Relaxed point defects in AsBrTe10Mg12 (P-42m)

Each is one defect in a periodic cell, named by the atoms that it adds and removes. Nearby atoms may have rearranged, and its site needn't be the most stable one. Unless it was free, the lattice is the bulk crystal's, which may come from another functional.

Mg in place of one As atom (As3Br4Mg49Te40, charge -3), relaxed in r2SCAN+rVV10:
96
Lattice="12.7685 0 0 0 12.7685 0 0 0 19.1631" pbc="T T T"
Br 9.436 3.324 0.086
Br 3.329 9.424 0.093
Mg 7.85 1.431 1.416
Mg 11.349 4.881 1.421
Mg 4.96 4.954 1.415
Mg 1.434 7.827 1.418
Mg 7.845 7.838 1.404
Mg 4.897 11.343 1.416
Mg 1.274 1.221 1.71
Mg 12.028 11.977 1.657
Te 9.594 6.393 3.039
Te 6.408 9.591 3.037
Te 9.525 12.724 3.048
Te 6.415 3.216 3.059
Te 3.222 6.401 3.063
Te 12.716 9.476 3.063
Te 3.411 0.076 3.216
Te 0.08 3.361 3.201
Mg 1.522 11.267 4.446
Mg 11.223 1.563 4.507
Mg 8.014 4.802 4.654
Mg 11.192 7.932 4.705
Mg 4.783 8.036 4.652
Mg 7.963 11.199 4.681
Mg 4.933 1.659 4.803
Mg 1.651 4.904 4.785
Te 3.136 9.647 6.24
Te 12.759 0.007 6.268
Te 9.613 3.167 6.267
Te 6.383 6.403 6.296
Te 9.564 9.561 6.317
Te 3.228 3.223 6.379
Te 0.005 6.418 6.44
Te 6.442 12.76 6.437
Mg 1.581 1.576 7.897
Mg 11.164 4.74 7.934
Mg 7.972 7.979 7.93
Mg 1.636 8.058 7.942
Mg 4.739 11.16 7.915
Mg 11.182 11.179 7.882
Mg 8.05 1.629 7.962
Mg 4.819 4.826 7.964
Te 0.003 3.165 9.573
Te 6.392 3.194 9.58
Te 9.553 6.349 9.555
Te 3.194 6.406 9.577
Te 6.34 9.556 9.555
Te 12.751 9.597 9.567
Te 9.606 12.748 9.573
Te 3.171 12.766 9.57
Mg 4.77 1.599 11.193
Mg 11.191 1.564 11.215
Mg 1.595 4.785 11.188
Mg 7.977 4.774 11.23
Mg 4.771 7.984 11.237
Mg 11.158 7.959 11.158
Mg 1.565 11.187 11.208
Mg 7.947 11.169 11.158
Te 9.558 3.137 12.814
Te 3.167 3.177 12.82
Te 6.351 6.353 12.829
Te 12.741 6.37 12.785
Te 9.504 9.514 12.754
Te 3.132 9.563 12.82
Te 6.355 12.745 12.788
Te 12.751 12.745 12.841
Mg 11.205 4.707 14.448
Mg 11.097 11.093 14.389
Mg 7.969 1.524 14.467
Mg 1.576 1.585 14.523
Mg 4.757 4.76 14.495
Mg 1.516 7.978 14.472
Mg 7.944 7.955 14.474
Mg 4.685 11.223 14.456
Te 9.538 6.291 16.005
Te 6.267 9.54 16.001
Te 6.374 3.14 16.064
Te 12.691 3.111 16.095
Te 3.135 6.375 16.062
Te 12.711 9.604 16.07
Te 3.102 12.715 16.11
Te 9.587 12.699 16.056
Mg 11.316 7.728 17.589
Mg 7.714 11.31 17.58
Mg 4.812 1.448 17.703
Mg 1.44 4.807 17.69
Mg 7.836 4.87 17.727
Mg 4.871 7.825 17.726
Mg 11.436 11.461 18.004
Mg 12.146 1.496 18.642
Mg 1.497 12.085 18.642
Br 9.389 9.395 18.84
As 6.356 0.014 19.103
Br 3.386 3.387 19.062
As 0.01 6.344 19.102
As 6.4 6.394 19.11

Mg in place of one As atom (As3Br4Mg49Te40, charge +4, atomic moments summing to 0.2 μB), relaxed in r2SCAN+rVV10:
96
Lattice="12.7685 0 0 0 12.7685 0 0 0 19.1631" pbc="T T T"
As 12.765 6.385 0.028
As 6.383 12.767 0.029
Mg 4.994 5 1.319
Mg 7.821 1.461 1.442
Mg 11.313 4.936 1.443
Mg 1.455 7.826 1.442
Mg 7.785 7.788 1.35
Mg 4.931 11.317 1.443
Mg 10.02 10.026 2.426
Mg 2.774 2.779 2.462
Te 9.78 0.066 2.957
Te 12.741 2.987 2.953
Te 6.267 3.161 3.006
Te 3.155 6.273 3.007
Te 9.602 6.45 3.012
Te 6.447 9.605 3.012
Te 0.058 9.786 2.957
Te 2.98 12.746 2.952
Mg 12.763 12.767 3.123
Mg 7.92 4.832 4.606
Mg 4.831 7.92 4.605
Mg 4.788 1.498 4.734
Mg 1.494 4.792 4.735
Mg 11.234 7.997 4.711
Mg 7.993 11.238 4.711
Mg 10.994 1.788 4.899
Mg 1.785 10.995 4.898
Te 12.767 -0.001 6.151
Te 3.178 3.181 6.207
Te 9.586 9.59 6.239
Te 6.383 6.384 6.258
Te 12.754 6.401 6.325
Te 6.396 12.757 6.326
Te 9.429 3.338 6.389
Te 3.337 9.429 6.387
Mg 1.611 1.614 7.897
Mg 4.795 4.795 7.899
Mg 7.972 7.973 7.907
Mg 11.154 11.156 7.906
Mg 7.939 1.617 8.005
Mg 11.148 4.833 8.003
Mg 1.617 7.941 8.004
Mg 4.83 11.148 8.003
Te 3.165 -0.001 9.504
Te 9.598 0.001 9.512
Te 12.767 3.169 9.506
Te 0.002 9.602 9.51
Te 6.346 3.22 9.566
Te 3.218 6.346 9.564
Te 9.544 6.418 9.572
Te 6.417 9.546 9.571
Mg 4.744 1.604 11.142
Mg 1.603 4.747 11.146
Mg 11.163 8.021 11.144
Mg 8.019 11.163 11.148
Mg 11.171 1.598 11.151
Mg 7.967 4.796 11.195
Mg 4.796 7.967 11.193
Mg 1.597 11.172 11.151
Te 6.378 0.001 12.727
Te 12.767 6.384 12.73
Te 0 0 12.778
Te 3.166 3.165 12.816
Te 9.589 3.176 12.804
Te 6.382 6.383 12.833
Te 3.177 9.589 12.803
Te 9.603 9.602 12.816
Mg 7.961 1.556 14.342
Mg 11.21 4.803 14.341
Mg 1.557 7.964 14.343
Mg 4.8 11.211 14.343
Mg 1.567 1.568 14.382
Mg 4.769 4.77 14.389
Mg 7.996 7.997 14.387
Mg 11.2 11.2 14.382
Te 6.393 3.155 16.005
Te 3.154 6.396 16.005
Te 9.612 6.371 16
Te 6.371 9.614 16
Te 3.211 0.06 16.086
Te 0.06 3.217 16.084
Te 12.708 9.552 16.083
Te 9.551 12.707 16.082
Mg 10.689 2.078 17.203
Mg 2.074 10.691 17.208
Mg 7.767 5.003 17.497
Mg 5.001 7.77 17.499
Mg 5.022 1.452 17.672
Mg 1.45 5.024 17.672
Mg 11.312 7.745 17.668
Mg 7.744 11.315 17.669
As 6.396 6.398 19.03
Br 3.299 3.302 19.099
Br 9.462 9.464 19.071
Br 9.497 3.27 19.157
Br 3.269 9.496 19.158

Mg in place of one As atom (As3Br4Mg49Te40, charge -2, atomic moments summing to 0.2 μB), relaxed in r2SCAN+rVV10:
96
Lattice="12.7685 0 0 0 12.7685 0 0 0 19.1631" pbc="T T T"
Br 9.473 3.332 0.08
Br 3.335 9.467 0.086
Mg 1.391 1.367 1.396
Mg 7.912 1.446 1.414
Mg 4.944 4.935 1.45
Mg 7.836 7.832 1.401
Mg 1.451 7.899 1.421
Mg 11.362 4.9 1.466
Mg 4.909 11.357 1.467
Mg 12.027 12.002 1.453
Te 9.612 6.43 3.046
Te 0.005 9.642 3.039
Te 6.436 9.606 3.046
Te 9.659 12.765 3.026
Te 6.427 3.194 3.059
Te 3.201 6.414 3.059
Te 3.277 0.078 3.167
Te 0.087 3.26 3.157
Mg 11.187 1.628 4.649
Mg 8.014 4.82 4.646
Mg 4.818 8.013 4.646
Mg 8.052 11.216 4.645
Mg 1.637 4.858 4.748
Mg 11.218 8.041 4.652
Mg 1.63 11.187 4.652
Mg 4.872 1.637 4.752
Te 0.004 0.005 6.31
Te 9.583 3.215 6.312
Te 6.394 6.394 6.301
Te 3.216 9.582 6.315
Te 9.584 9.58 6.319
Te 3.226 3.221 6.362
Te 0 6.441 6.352
Te 6.45 12.763 6.351
Mg 1.597 1.597 7.921
Mg 11.185 4.796 7.927
Mg 7.984 7.985 7.927
Mg 4.8 11.186 7.927
Mg 11.178 11.18 7.926
Mg 8.011 1.619 7.955
Mg 4.816 4.817 7.962
Mg 1.618 8.011 7.954
Te 6.383 3.186 9.586
Te 12.765 3.183 9.566
Te 3.186 6.385 9.586
Te 9.557 6.361 9.561
Te 6.36 9.556 9.564
Te 12.758 9.579 9.578
Te 3.182 12.764 9.566
Te 9.577 12.76 9.579
Mg 4.758 1.598 11.209
Mg 11.182 1.575 11.203
Mg 1.593 4.765 11.21
Mg 7.98 4.77 11.222
Mg 11.165 7.946 11.179
Mg 4.766 7.984 11.227
Mg 1.573 11.182 11.202
Mg 7.94 11.17 11.182
Te 9.553 3.133 12.823
Te 6.344 6.345 12.825
Te 12.728 6.337 12.817
Te 9.504 9.508 12.762
Te 3.127 9.556 12.829
Te 6.326 12.733 12.817
Te 12.756 12.757 12.835
Te 3.147 3.153 12.86
Mg 11.098 11.1 14.359
Mg 7.945 1.534 14.454
Mg 11.185 4.682 14.478
Mg 4.751 4.758 14.491
Mg 7.938 7.945 14.465
Mg 1.523 7.956 14.462
Mg 4.668 11.196 14.483
Mg 1.555 1.567 14.559
Te 9.529 6.287 16.019
Te 6.274 9.53 16.016
Te 9.569 12.699 16.045
Te 6.366 3.141 16.079
Te 3.135 6.371 16.081
Te 12.702 9.591 16.06
Te 12.684 3.103 16.159
Te 3.09 12.701 16.164
Mg 11.31 7.712 17.601
Mg 7.699 11.31 17.592
Mg 4.851 1.428 17.71
Mg 1.422 4.852 17.707
Mg 7.825 4.879 17.731
Mg 4.879 7.82 17.733
Mg 11.355 11.381 17.906
Mg 11.96 1.465 18.545
Mg 1.458 11.932 18.54
Br 9.387 9.394 18.835
As 6.377 0.018 19.149
Br 3.316 3.315 19.129
As 6.377 6.374 19.136
As 0.015 6.378 19.15

Te in place of one As atom (As7Br8Mg96Te81, charge +1), relaxed in r2SCAN+rVV10:
192
Lattice="12.7685 12.7685 0 -12.7685 12.7685 0 0 0 19.1631" pbc="T T T"
Te -0.004 0.004 -0.001
Br -3.201 3.2 0.001
Br 3.197 3.199 -0.001
As -6.385 6.385 0.014
As -0.001 6.4 0
Br -9.571 9.57 0.002
Br -3.193 9.576 0
Br 3.191 9.576 0
Br 9.569 9.57 -0.002
As -6.369 12.769 0
As -0.001 12.769 0
As 6.367 12.769 0
Br -3.193 15.961 0
Br 3.191 15.961 0
As -0.001 19.138 0
Mg -1.448 4.98 1.471
Mg 4.962 4.963 1.488
Mg -4.928 7.842 1.457
Mg 1.45 7.847 1.463
Mg 7.805 7.806 1.488
Mg -7.79 11.323 1.471
Mg -1.448 11.321 1.46
Mg 4.92 11.317 1.463
Mg -4.922 14.22 1.463
Mg 1.447 14.216 1.46
Mg 7.787 14.217 1.471
Mg -1.452 17.69 1.463
Mg 4.925 17.697 1.457
Mg 1.445 20.559 1.472
Mg 1.623 1.627 1.577
Mg 11.14 11.146 1.576
Te -0.024 3.212 3.086
Te -3.199 6.391 3.079
Te 3.187 6.386 3.071
Te -6.38 9.571 3.08
Te -0.002 9.578 3.072
Te 6.381 9.581 3.071
Te -9.56 12.748 3.083
Te -3.19 12.768 3.071
Te 3.19 12.769 3.071
Te 9.554 12.792 3.085
Te -6.383 15.957 3.072
Te 0 15.959 3.071
Te 6.376 15.969 3.079
Te 3.197 19.149 3.08
Te -3.188 19.151 3.071
Te 0.018 22.329 3.083
Mg -1.596 1.594 4.734
Mg -4.793 4.792 4.708
Mg 1.599 4.81 4.72
Mg -7.977 7.977 4.709
Mg -1.594 7.989 4.703
Mg 4.785 7.983 4.702
Mg -11.175 11.175 4.732
Mg -4.78 11.176 4.703
Mg 1.593 11.175 4.699
Mg 7.957 11.168 4.72
Mg -7.96 14.368 4.719
Mg -1.594 14.362 4.699
Mg 4.778 14.363 4.703
Mg 1.593 17.549 4.704
Mg -4.786 17.554 4.702
Mg -1.601 20.728 4.719
Te -0.001 0 6.344
Te -3.196 3.195 6.334
Te 3.189 3.19 6.32
Te -6.385 6.385 6.336
Te -0.006 6.391 6.336
Te 6.384 6.384 6.316
Te -9.575 9.575 6.333
Te -3.193 9.577 6.326
Te 3.19 9.578 6.319
Te 9.578 9.579 6.32
Te -6.379 12.764 6.336
Te -0.001 12.769 6.324
Te 6.377 12.774 6.335
Te -3.191 15.959 6.318
Te 3.19 15.96 6.329
Te 0.003 19.147 6.335
Mg 4.79 4.792 7.949
Mg 7.977 7.978 7.949
Mg 1.601 1.604 7.965
Mg -1.602 4.798 7.963
Mg -4.785 7.984 7.959
Mg 1.595 7.991 7.957
Mg -7.973 11.169 7.964
Mg -1.595 11.176 7.952
Mg 4.777 11.172 7.956
Mg 11.164 11.167 7.965
Mg -4.779 14.366 7.955
Mg 1.591 14.362 7.954
Mg 7.971 14.369 7.963
Mg -1.598 17.547 7.955
Mg 4.784 17.554 7.959
Mg 1.599 20.741 7.963
Te -0.003 3.198 9.582
Te -3.196 6.388 9.592
Te 3.194 6.388 9.571
Te -6.38 9.574 9.59
Te -0.004 9.582 9.581
Te 6.38 9.573 9.572
Te -9.572 12.771 9.582
Te -3.188 12.771 9.581
Te 3.185 12.769 9.581
Te 9.569 12.769 9.582
Te -6.381 15.965 9.571
Te -0.004 15.956 9.582
Te 6.379 15.964 9.591
Te -3.197 19.149 9.571
Te 3.195 19.149 9.591
Te -0.003 22.34 9.582
Mg -1.604 1.602 11.198
Mg -4.791 4.79 11.212
Mg 1.599 4.796 11.199
Mg -7.978 7.978 11.211
Mg -1.598 7.99 11.208
Mg 4.784 7.983 11.204
Mg -11.166 11.166 11.196
Mg -4.778 11.172 11.207
Mg 1.592 11.174 11.209
Mg 7.971 11.168 11.2
Mg -7.971 14.37 11.2
Mg -1.595 14.363 11.211
Mg 4.777 14.365 11.207
Mg 1.595 17.546 11.207
Mg -4.785 17.553 11.204
Mg -1.602 20.74 11.2
Te 0 0 12.818
Te -3.191 3.19 12.842
Te 3.193 3.194 12.83
Te -6.385 6.384 12.842
Te 0.004 6.39 12.827
Te 6.384 6.384 12.827
Te -9.579 9.578 12.841
Te -3.191 9.578 12.844
Te 3.191 9.577 12.835
Te 9.575 9.575 12.83
Te -6.379 12.773 12.827
Te 0 12.769 12.837
Te 6.377 12.763 12.828
Te -3.193 15.961 12.839
Te 3.19 15.959 12.844
Te -0.006 19.146 12.827
Mg 1.594 1.594 14.43
Mg -1.601 4.81 14.443
Mg -7.96 11.168 14.443
Mg 11.174 11.175 14.43
Mg 7.957 14.369 14.443
Mg 1.6 20.727 14.442
Mg 4.791 4.792 14.454
Mg -4.787 7.983 14.459
Mg 1.593 7.989 14.46
Mg 7.977 7.977 14.455
Mg -1.593 11.176 14.463
Mg 4.779 11.175 14.46
Mg -4.781 14.361 14.46
Mg 1.593 14.362 14.463
Mg -1.594 17.549 14.461
Mg 4.786 17.555 14.459
Te 0.02 3.211 16.077
Te -3.189 6.387 16.09
Te 3.198 6.39 16.083
Te -6.382 9.581 16.091
Te 0 9.578 16.092
Te 6.378 9.57 16.083
Te 9.556 12.748 16.077
Te -9.56 12.789 16.079
Te -3.19 12.769 16.092
Te 3.189 12.767 16.092
Te -6.379 15.966 16.084
Te -0.001 15.959 16.092
Te 6.381 15.957 16.091
Te -3.199 19.147 16.084
Te 3.187 19.151 16.091
Te -0.022 22.326 16.078
Mg -1.629 1.629 17.585
Mg -11.146 11.144 17.588
Mg -4.964 4.964 17.674
Mg 1.445 4.979 17.691
Mg -7.807 7.807 17.675
Mg -1.452 7.847 17.7
Mg 4.927 7.841 17.706
Mg -4.922 11.317 17.7
Mg 1.446 11.321 17.703
Mg 7.789 11.323 17.691
Mg -7.791 14.215 17.691
Mg -1.448 14.216 17.703
Mg 4.92 14.22 17.699
Mg -4.928 17.696 17.706
Mg 1.451 17.691 17.7
Mg -1.447 20.559 17.692
As 6.384 6.384 19.149

Te in place of one Br atom (As8Br7Mg96Te81, charge -1), relaxed in r2SCAN+rVV10:
192
Lattice="12.7685 12.7685 0 -12.7685 12.7685 0 0 0 19.1631" pbc="T T T"
As -6.383 6.385 -0.001
As 6.405 6.404 0.031
Br -9.577 9.574 0
Br -3.194 9.578 0.002
Br 3.192 9.577 0.001
Br 9.576 9.576 -0.001
As 12.748 12.747 0.03
As -0.001 12.767 -0.002
As 6.385 12.767 0.002
Br -3.19 15.961 0.001
Br 3.192 15.96 0
Br 9.574 15.96 0
As -0.001 19.153 0.002
Mg 1.49 1.491 1.412
Mg 4.891 4.893 1.413
Mg -1.419 4.938 1.457
Mg -4.934 7.835 1.462
Mg 1.444 7.802 1.457
Mg 7.847 7.847 1.469
Mg -1.452 11.318 1.462
Mg 4.936 11.308 1.455
Mg 11.305 11.305 1.469
Mg -7.831 11.352 1.457
Mg -4.968 14.215 1.457
Mg 1.446 14.214 1.46
Mg 7.844 14.216 1.455
Mg -1.459 17.705 1.455
Mg 4.938 17.706 1.46
Mg 1.448 20.612 1.456
Te -0.033 3.174 3.091
Te -3.19 6.383 3.066
Te 3.205 6.413 3.09
Te -6.387 9.58 3.065
Te 0.001 9.574 3.066
Te 6.385 9.583 3.083
Te -9.593 12.74 3.091
Te -3.195 12.771 3.065
Te 3.194 12.766 3.067
Te 9.568 12.766 3.083
Te -6.355 15.979 3.091
Te -0.002 15.963 3.066
Te 6.386 15.958 3.066
Te -3.184 19.155 3.083
Te 3.19 19.155 3.067
Te -0.002 22.337 3.083
Mg -4.781 4.788 4.691
Mg 1.595 4.785 4.658
Mg -7.981 7.989 4.691
Mg -1.592 7.976 4.689
Mg 4.785 7.985 4.709
Mg -4.793 11.177 4.688
Mg 1.597 11.163 4.691
Mg 7.978 11.173 4.708
Mg -7.981 14.367 4.659
Mg -1.604 14.365 4.69
Mg 4.793 14.36 4.692
Mg 11.163 14.365 4.711
Mg -4.781 17.556 4.711
Mg 1.592 17.561 4.692
Mg -1.594 20.748 4.708
Mg 1.597 23.935 4.71
Te 3.192 3.192 6.307
Te -6.386 6.383 6.315
Te 0.002 6.379 6.319
Te 6.389 6.389 6.34
Te -3.194 9.576 6.312
Te 3.191 9.587 6.34
Te 9.576 9.576 6.338
Te -6.388 12.772 6.318
Te 0.001 12.769 6.315
Te 6.38 12.771 6.338
Te 12.762 12.763 6.341
Te -3.18 15.959 6.339
Te 3.192 15.961 6.312
Te 9.563 15.962 6.34
Te 0.003 19.15 6.336
Te 3.193 22.334 6.34
Mg 1.603 1.602 7.942
Mg -1.587 4.786 7.949
Mg 4.781 4.781 7.943
Mg -4.787 7.981 7.939
Mg 1.595 7.97 7.948
Mg -7.981 11.183 7.948
Mg -1.598 11.171 7.938
Mg -4.797 14.364 7.948
Mg 1.595 14.365 7.943
Mg 4.788 17.557 7.943
Mg 7.98 7.981 7.967
Mg 4.788 11.173 7.965
Mg 11.172 11.171 7.967
Mg 7.979 14.362 7.965
Mg -1.595 17.558 7.964
Mg 1.595 20.748 7.964
Te 0.006 3.19 9.582
Te -3.194 6.384 9.568
Te 3.19 6.377 9.582
Te -6.384 9.575 9.568
Te -0.002 9.577 9.567
Te 6.383 9.577 9.595
Te -9.578 12.774 9.582
Te -3.19 12.766 9.568
Te 3.189 12.778 9.582
Te 9.574 12.765 9.595
Te -6.391 15.958 9.582
Te 0.01 15.961 9.582
Te 6.373 15.96 9.582
Te 3.192 19.142 9.582
Te -3.191 19.153 9.595
Te -0.002 22.342 9.595
Mg -1.588 1.595 11.215
Mg -4.79 4.789 11.198
Mg 1.601 4.78 11.221
Mg -7.979 7.979 11.198
Mg -1.597 7.98 11.197
Mg 4.787 7.97 11.215
Mg -11.173 11.181 11.215
Mg -4.788 11.171 11.197
Mg 1.593 11.172 11.199
Mg 7.98 11.17 11.225
Mg -7.988 14.37 11.221
Mg -1.595 14.363 11.199
Mg 4.787 14.363 11.219
Mg -4.798 17.555 11.214
Mg 1.596 17.556 11.22
Mg -1.598 20.749 11.224
Te 0.003 0.003 12.844
Te -0.006 6.389 12.823
Te 6.381 6.38 12.843
Te -3.192 9.576 12.825
Te 3.193 9.588 12.823
Te -6.379 12.763 12.824
Te 0.002 12.771 12.828
Te 6.383 12.769 12.848
Te -3.18 15.962 12.823
Te 9.563 15.959 12.823
Te 6.381 19.15 12.827
Te 0.001 19.151 12.848
Te 3.191 22.332 12.823
Te 3.192 3.192 12.857
Te 9.575 9.575 12.85
Te 3.192 15.96 12.851
Mg 1.597 1.597 14.504
Mg -1.605 4.786 14.452
Mg 4.787 4.787 14.504
Mg -4.79 7.979 14.456
Mg 1.598 7.988 14.453
Mg 7.975 7.975 14.474
Mg -7.982 11.165 14.453
Mg -1.595 11.174 14.456
Mg 4.788 11.164 14.472
Mg 11.176 11.176 14.473
Mg -4.781 14.366 14.453
Mg 1.592 14.36 14.472
Mg 7.988 14.364 14.473
Mg -1.604 17.556 14.472
Mg 4.792 17.56 14.472
Mg 1.596 20.756 14.472
Te -0.033 3.205 16.071
Te -3.2 6.386 16.081
Te 3.178 6.415 16.071
Te -6.382 9.569 16.081
Te -0.002 9.584 16.081
Te 6.382 9.573 16.098
Te -9.563 12.737 16.072
Te -3.185 12.767 16.081
Te 3.19 12.766 16.097
Te 9.578 12.769 16.097
Te -6.353 15.947 16.073
Te -0.002 15.958 16.097
Te 6.386 15.962 16.097
Te -3.194 19.151 16.098
Te 3.194 19.155 16.097
Te 0.001 22.347 16.097
Mg -1.42 1.444 17.706
Mg -4.925 4.936 17.708
Mg 1.486 4.897 17.744
Mg -7.832 7.844 17.708
Mg -1.465 7.849 17.695
Mg 4.939 7.802 17.707
Mg -11.324 11.349 17.706
Mg -4.923 11.307 17.695
Mg 1.448 11.308 17.708
Mg 7.835 11.317 17.701
Mg -1.46 14.216 17.708
Mg 4.938 14.214 17.704
Mg -7.876 14.26 17.747
Mg -4.965 17.708 17.707
Mg 1.446 17.706 17.703
Mg -1.451 20.603 17.702
As -0.023 6.405 19.133
As -6.366 12.75 19.133
Te 3.188 3.195 19.157
